Relaxed surfaces of CaNiSi2O6 (C2/c)

Miller indices refer to the conventional cell with roughly a = 9.7 Å, b = 8.9 Å, c = 5.2 Å, beta = 105.9°. A slab's termination, or an adsorbate's site, needn't be the most stable one. Unless it was free, the lattice is the bulk crystal's, which may come from another functional.

A (110) slab with H added as an adsorbate (8 Ca, 1 H, 8 Ni, 48 O and 16 Si atoms, net moment 0.5 μB), relaxed in r2SCAN with the first 62 atoms held:
81
Lattice="5.2341 0 0 -2.5537 12.9133 0 0 0 29.3548" pbc="T T F"
O 0.559 5.783 6.665
O 1.899 12.24 6.665
Si 4.77 0.452 7.723
O 0.91 1.406 7.659
Si 0.875 6.908 7.723
O 2.249 7.863 7.66
O 3.62 1.653 7.886
O -0.275 8.108 7.886
Ca 0.098 4.026 8.014
Ca 1.439 10.483 8.014
Si 2.18 1.741 8.675
Si 3.519 8.198 8.676
O 1.965 3.294 9.108
O 0.939 6.023 9.109
O 3.305 9.75 9.108
O 2.28 12.479 9.108
Ni 2.56 5.179 9.789
Ni -1.333 11.635 9.788
O 2.153 0.631 9.885
O 3.493 7.088 9.885
O 4.326 4.428 10.319
O 0.432 10.884 10.319
Ni -0.026 6.351 10.789
Ni 1.314 12.808 10.788
O 4.618 1.781 10.922
O 0.724 8.237 10.923
Si 4.318 3.251 11.424
Si 0.424 9.708 11.424
O 1.734 5.538 11.586
O -2.159 11.995 11.585
Ca 1.302 1.186 12.007
Ca 2.642 7.642 12.007
O 2.892 3.25 12.294
O -1.002 9.706 12.295
O 0.288 3.516 12.572
O 1.629 9.973 12.571
Si 1.704 4.372 12.692
O -0.797 6.358 12.665
Si 3.044 10.829 12.692
O 0.543 12.815 12.665
Si 3.404 0.313 14.163
O 2.01 4.783 14.19
Si -0.491 6.77 14.163
O -1.883 11.24 14.19
O 4.819 1.169 14.283
O 0.925 7.626 14.283
O 2.215 1.436 14.56
O 3.555 7.892 14.56
Ca 3.806 3.5 14.848
Ca -0.088 9.957 14.848
O -0.521 5.604 15.269
O 0.819 12.061 15.269
Si 0.79 1.434 15.431
Si 2.13 7.891 15.431
O 0.489 2.905 15.932
O 1.829 9.362 15.932
Ni 1.239 4.791 16.066
Ni 2.58 11.248 16.066
O 0.782 0.258 16.536
O 2.122 6.714 16.536
O 2.955 4.054 16.97
O -0.939 10.511 16.97
Ni 3.868 5.944 17.092
Ni -0.043 12.448 17.276
O 3.197 1.443 17.739
O -0.732 7.824 17.659
O 0.283 5.099 17.757
O 1.702 11.648 17.955
Si -0.959 9.351 18.102
Si 2.94 2.969 18.185
Ca -0.021 0.895 18.541
Ca 1.139 7.049 18.726
O 1.479 3.01 18.97
O 2.862 9.409 18.972
Si 0.347 4.243 19.146
Si 1.669 10.532 19.099
O 4.198 3.306 19.228
O 0.311 9.618 19.16
O 0.701 5.353 20.207
O 1.88 11.415 20.472
H 2.01 10.97 21.311

A (110) slab with H added as an adsorbate (8 Ca, 1 H, 8 Ni, 48 O and 16 Si atoms, net moment 1 μB), relaxed in r2SCAN with the first 62 atoms held:
81
Lattice="5.2341 0 0 -2.5537 12.9133 0 0 0 29.3548" pbc="T T F"
O 0.559 5.783 6.665
O 1.899 12.24 6.665
Si 4.77 0.452 7.723
O 0.91 1.406 7.659
Si 0.875 6.908 7.723
O 2.249 7.863 7.66
O 3.62 1.653 7.886
O -0.275 8.108 7.886
Ca 0.098 4.026 8.014
Ca 1.439 10.483 8.014
Si 2.18 1.741 8.675
Si 3.519 8.198 8.676
O 1.965 3.294 9.108
O 0.939 6.023 9.109
O 3.305 9.75 9.108
O 2.28 12.479 9.108
Ni 2.56 5.179 9.789
Ni -1.333 11.635 9.788
O 2.153 0.631 9.885
O 3.493 7.088 9.885
O 4.326 4.428 10.319
O 0.432 10.884 10.319
Ni -0.026 6.351 10.789
Ni 1.314 12.808 10.788
O 4.618 1.781 10.922
O 0.724 8.237 10.923
Si 4.318 3.251 11.424
Si 0.424 9.708 11.424
O 1.734 5.538 11.586
O -2.159 11.995 11.585
Ca 1.302 1.186 12.007
Ca 2.642 7.642 12.007
O 2.892 3.25 12.294
O -1.002 9.706 12.295
O 0.288 3.516 12.572
O 1.629 9.973 12.571
Si 1.704 4.372 12.692
O -0.797 6.358 12.665
Si 3.044 10.829 12.692
O 0.543 12.815 12.665
Si 3.404 0.313 14.163
O 2.01 4.783 14.19
Si -0.491 6.77 14.163
O -1.883 11.24 14.19
O 4.819 1.169 14.283
O 0.925 7.626 14.283
O 2.215 1.436 14.56
O 3.555 7.892 14.56
Ca 3.806 3.5 14.848
Ca -0.088 9.957 14.848
O -0.521 5.604 15.269
O 0.819 12.061 15.269
Si 0.79 1.434 15.431
Si 2.13 7.891 15.431
O 0.489 2.905 15.932
O 1.829 9.362 15.932
Ni 1.239 4.791 16.066
Ni 2.58 11.248 16.066
O 0.782 0.258 16.536
O 2.122 6.714 16.536
O 2.955 4.054 16.97
O -0.939 10.511 16.97
Ni 3.851 5.94 17.143
Ni -0.009 12.408 17.068
O -0.652 7.877 17.615
O 0.233 5.111 17.719
O 1.614 11.561 17.747
O 3.14 1.389 17.76
Si -0.934 9.379 18.149
Si 2.922 2.944 18.186
H 3.406 5.951 18.503
Ca 5.009 0.628 18.84
Ca 1.166 7.119 18.801
O 2.845 9.428 18.926
O 1.472 3.042 18.952
Si 0.32 4.238 19.129
Si 1.709 10.648 19.116
O 4.186 3.283 19.206
O 0.322 9.712 19.188
O 0.669 5.369 20.165
O 2.063 11.758 20.179

A (110) slab (8 Ca, 8 Ni, 48 O and 16 Si atoms), relaxed in r2SCAN with the first 62 atoms held:
80
Lattice="5.2341 0 0 -2.5537 12.9133 0 0 0 29.3548" pbc="T T F"
O 0.559 5.783 6.665
O 1.899 12.24 6.665
Si 4.77 0.452 7.723
O 0.91 1.406 7.659
Si 0.875 6.908 7.723
O 2.249 7.863 7.66
O 3.62 1.653 7.886
O -0.275 8.108 7.886
Ca 0.098 4.026 8.014
Ca 1.439 10.483 8.014
Si 2.18 1.741 8.675
Si 3.519 8.198 8.676
O 1.965 3.294 9.108
O 0.939 6.023 9.109
O 3.305 9.75 9.108
O 2.28 12.479 9.108
Ni 2.56 5.179 9.789
Ni -1.333 11.635 9.788
O 2.153 0.631 9.885
O 3.493 7.088 9.885
O 4.326 4.428 10.319
O 0.432 10.884 10.319
Ni -0.026 6.351 10.789
Ni 1.314 12.808 10.788
O 4.618 1.781 10.922
O 0.724 8.237 10.923
Si 4.318 3.251 11.424
Si 0.424 9.708 11.424
O 1.734 5.538 11.586
O -2.159 11.995 11.585
Ca 1.302 1.186 12.007
Ca 2.642 7.642 12.007
O 2.892 3.25 12.294
O -1.002 9.706 12.295
O 0.288 3.516 12.572
O 1.629 9.973 12.571
Si 1.704 4.372 12.692
O -0.797 6.358 12.665
Si 3.044 10.829 12.692
O 0.543 12.815 12.665
Si 3.404 0.313 14.163
O 2.01 4.783 14.19
Si -0.491 6.77 14.163
O -1.883 11.24 14.19
O 4.819 1.169 14.283
O 0.925 7.626 14.283
O 2.215 1.436 14.56
O 3.555 7.892 14.56
Ca 3.806 3.5 14.848
Ca -0.088 9.957 14.848
O -0.521 5.604 15.269
O 0.819 12.061 15.269
Si 0.79 1.434 15.431
Si 2.13 7.891 15.431
O 0.489 2.905 15.932
O 1.829 9.362 15.932
Ni 1.239 4.791 16.066
Ni 2.58 11.248 16.066
O 0.782 0.258 16.536
O 2.122 6.714 16.536
O 2.955 4.054 16.97
O -0.939 10.511 16.97
Ni 3.886 5.962 17.066
Ni -0.006 12.42 17.066
O 3.146 1.39 17.743
O 0.273 5.119 17.746
O -0.748 7.848 17.745
O 1.613 11.575 17.747
Si 2.929 2.942 18.178
Si -0.966 9.4 18.179
Ca 5.01 0.656 18.842
Ca 1.114 7.113 18.843
O 1.489 3.028 18.965
O 2.827 9.487 18.966
Si 0.34 4.229 19.13
Si 1.678 10.688 19.131
O 4.199 3.276 19.194
O 0.303 9.736 19.196
O 0.662 5.352 20.189
O 1.999 11.812 20.189

A (110) slab (8 Ca, 8 Ni, 48 O and 16 Si atoms), relaxed in HSE06+D4 with the first 62 atoms held:
80
Lattice="5.2341 0 0 -2.5537 12.9133 0 0 0 29.3548" pbc="T T F"
O 0.559 5.783 6.665
O 1.899 12.24 6.665
Si 4.77 0.452 7.723
O 0.91 1.406 7.659
Si 0.875 6.908 7.723
O 2.249 7.863 7.66
O 3.62 1.653 7.886
O -0.275 8.108 7.886
Ca 0.098 4.026 8.014
Ca 1.439 10.483 8.014
Si 2.18 1.741 8.675
Si 3.519 8.198 8.676
O 1.965 3.294 9.108
O 0.939 6.023 9.109
O 3.305 9.75 9.108
O 2.28 12.479 9.108
Ni 2.56 5.179 9.789
Ni -1.333 11.635 9.788
O 2.153 0.631 9.885
O 3.493 7.088 9.885
O 4.326 4.428 10.319
O 0.432 10.884 10.319
Ni -0.026 6.351 10.789
Ni 1.314 12.808 10.788
O 4.618 1.781 10.922
O 0.724 8.237 10.923
Si 4.318 3.251 11.424
Si 0.424 9.708 11.424
O 1.734 5.538 11.586
O -2.159 11.995 11.585
Ca 1.302 1.186 12.007
Ca 2.642 7.642 12.007
O 2.892 3.25 12.294
O -1.002 9.706 12.295
O 0.288 3.516 12.572
O 1.629 9.973 12.571
Si 1.704 4.372 12.692
O -0.797 6.358 12.665
Si 3.044 10.829 12.692
O 0.543 12.815 12.665
Si 3.404 0.313 14.163
O 2.01 4.783 14.19
Si -0.491 6.77 14.163
O -1.883 11.24 14.19
O 4.819 1.169 14.283
O 0.925 7.626 14.283
O 2.215 1.436 14.56
O 3.555 7.892 14.56
Ca 3.806 3.5 14.848
Ca -0.088 9.957 14.848
O -0.521 5.604 15.269
O 0.819 12.061 15.269
Si 0.79 1.434 15.431
Si 2.13 7.891 15.431
O 0.489 2.905 15.932
O 1.829 9.362 15.932
Ni 1.239 4.791 16.066
Ni 2.58 11.248 16.066
O 0.782 0.258 16.536
O 2.122 6.714 16.536
O 2.955 4.054 16.97
O -0.939 10.511 16.97
Ni 3.886 5.966 17.059
Ni -0.007 12.423 17.059
O 3.14 1.396 17.741
O 0.269 5.121 17.741
O -0.754 7.852 17.74
O 1.61 11.578 17.741
Si 2.928 2.945 18.173
Si -0.965 9.402 18.173
Ca 4.993 0.659 18.826
Ca 1.098 7.115 18.826
O 1.489 3.035 18.959
O 2.83 9.493 18.959
Si 0.338 4.234 19.121
Si 1.679 10.691 19.12
O 4.2 3.28 19.185
O 0.307 9.736 19.184
O 0.655 5.361 20.173
O 1.995 11.818 20.173
